Relaxed structures: GeBi6Te10

Biaxial strain was applied to GeBi6Te10 in the (0001) plane. Positive strain is tensile. Indices refer to the conventional cell of the ordered crystal (R-3m). The atoms and the rest of the lattice relaxed, so that the only stress is the imposed one.

GeBi6Te10 (R-3m), relaxed in rev-vdW-DF2 (VASP):
{"group": "R-3m", "cell": {"a": 4.396, "c": 103.056}, "sites": [["Bi", "6c", 0, 0, 0.2367], ["Bi", "6c", 0, 0, 0.2972], ["Bi", "6c", 0, 0, 0.4698], ["Ge", "3a", 0, 0, 0], ["Te", "6c", 0, 0, 0.0531], ["Te", "6c", 0, 0, 0.1166], ["Te", "6c", 0, 0, 0.1799], ["Te", "6c", 0, 0, 0.3493], ["Te", "6c", 0, 0, 0.413]]}

GeBi6Te10 (R-3m), -1.2% biaxial strain in the (0001) plane, relaxed in r2SCAN+D3(BJ) (VASP):
{"group": "R-3m", "cell": {"a": 4.314, "c": 106.156}, "sites": [["Bi", "6c", 0, 0, 0.2364], ["Bi", "6c", 0, 0, 0.298], ["Bi", "6c", 0, 0, 0.4693], ["Ge", "3a", 0, 0, 0], ["Te", "6c", 0, 0, 0.0518], ["Te", "6c", 0, 0, 0.1165], ["Te", "6c", 0, 0, 0.1809], ["Te", "6c", 0, 0, 0.3489], ["Te", "6c", 0, 0, 0.4138]]}

GeBi6Te10 (R-3m), -1.2% biaxial strain in the (0001) plane, relaxed in rev-vdW-DF2 (VASP):
{"group": "R-3m", "cell": {"a": 4.344, "c": 104.455}, "sites": [["Bi", "6c", 0, 0, 0.2366], ["Bi", "6c", 0, 0, 0.2973], ["Bi", "6c", 0, 0, 0.4698], ["Ge", "3a", 0, 0, 0], ["Te", "6c", 0, 0, 0.053], ["Te", "6c", 0, 0, 0.1166], ["Te", "6c", 0, 0, 0.1799], ["Te", "6c", 0, 0, 0.3493], ["Te", "6c", 0, 0, 0.4131]]}

GeBi6Te10 (R-3m), -2.4% biaxial strain in the (0001) plane, relaxed in r2SCAN+D3(BJ) (VASP):
{"group": "R-3m", "cell": {"a": 4.262, "c": 107.482}, "sites": [["Bi", "6c", 0, 0, 0.2364], ["Bi", "6c", 0, 0, 0.2981], ["Bi", "6c", 0, 0, 0.4692], ["Ge", "3a", 0, 0, 0], ["Te", "6c", 0, 0, 0.0517], ["Te", "6c", 0, 0, 0.1164], ["Te", "6c", 0, 0, 0.1809], ["Te", "6c", 0, 0, 0.3488], ["Te", "6c", 0, 0, 0.4138]]}

GeBi6Te10 (R-3m), -2.4% biaxial strain in the (0001) plane, relaxed in rev-vdW-DF2 (VASP):
{"group": "R-3m", "cell": {"a": 4.291, "c": 105.85}, "sites": [["Bi", "6c", 0, 0, 0.2366], ["Bi", "6c", 0, 0, 0.2974], ["Bi", "6c", 0, 0, 0.4697], ["Ge", "3a", 0, 0, 0], ["Te", "6c", 0, 0, 0.0529], ["Te", "6c", 0, 0, 0.1165], ["Te", "6c", 0, 0, 0.18], ["Te", "6c", 0, 0, 0.3492], ["Te", "6c", 0, 0, 0.4131]]}

GeBi6Te10 (R-3m), -3.6% biaxial strain in the (0001) plane, relaxed in r2SCAN+D3(BJ) (VASP):
{"group": "R-3m", "cell": {"a": 4.209, "c": 108.795}, "sites": [["Bi", "6c", 0, 0, 0.2364], ["Bi", "6c", 0, 0, 0.2982], ["Bi", "6c", 0, 0, 0.4692], ["Ge", "3a", 0, 0, 0], ["Te", "6c", 0, 0, 0.0517], ["Te", "6c", 0, 0, 0.1164], ["Te", "6c", 0, 0, 0.181], ["Te", "6c", 0, 0, 0.3488], ["Te", "6c", 0, 0, 0.4138]]}

GeBi6Te10 (R-3m), -3.6% biaxial strain in the (0001) plane, relaxed in rev-vdW-DF2 (VASP):
{"group": "R-3m", "cell": {"a": 4.238, "c": 107.251}, "sites": [["Bi", "6c", 0, 0, 0.2366], ["Bi", "6c", 0, 0, 0.2975], ["Bi", "6c", 0, 0, 0.4696], ["Ge", "3a", 0, 0, 0], ["Te", "6c", 0, 0, 0.0528], ["Te", "6c", 0, 0, 0.1165], ["Te", "6c", 0, 0, 0.1801], ["Te", "6c", 0, 0, 0.3492], ["Te", "6c", 0, 0, 0.4131]]}

GeBi6Te10 (R-3m), -3.6% biaxial strain in the (0001) plane, other dimensions held, relaxed in r2SCAN+D3(BJ) (VASP):
{"group": "R-3m", "cell": {"a": 4.209, "c": 104.805}, "sites": [["Bi", "6c", 0, 0, 0.2367], ["Bi", "6c", 0, 0, 0.2975], ["Bi", "6c", 0, 0, 0.4696], ["Ge", "3a", 0, 0, 0], ["Te", "6c", 0, 0, 0.0528], ["Te", "6c", 0, 0, 0.1165], ["Te", "6c", 0, 0, 0.18], ["Te", "6c", 0, 0, 0.349], ["Te", "6c", 0, 0, 0.4129]]}

GeBi6Te10 (R-3m), -3.6% biaxial strain in the (0001) plane, other dimensions held, relaxed in rev-vdW-DF2 (VASP):
{"group": "R-3m", "cell": {"a": 4.238, "c": 103.039}, "sites": [["Bi", "6c", 0, 0, 0.2369], ["Bi", "6c", 0, 0, 0.2969], ["Bi", "6c", 0, 0, 0.47], ["Ge", "3a", 0, 0, 0], ["Te", "6c", 0, 0, 0.0539], ["Te", "6c", 0, 0, 0.1165], ["Te", "6c", 0, 0, 0.1791], ["Te", "6c", 0, 0, 0.3494], ["Te", "6c", 0, 0, 0.4122]]}
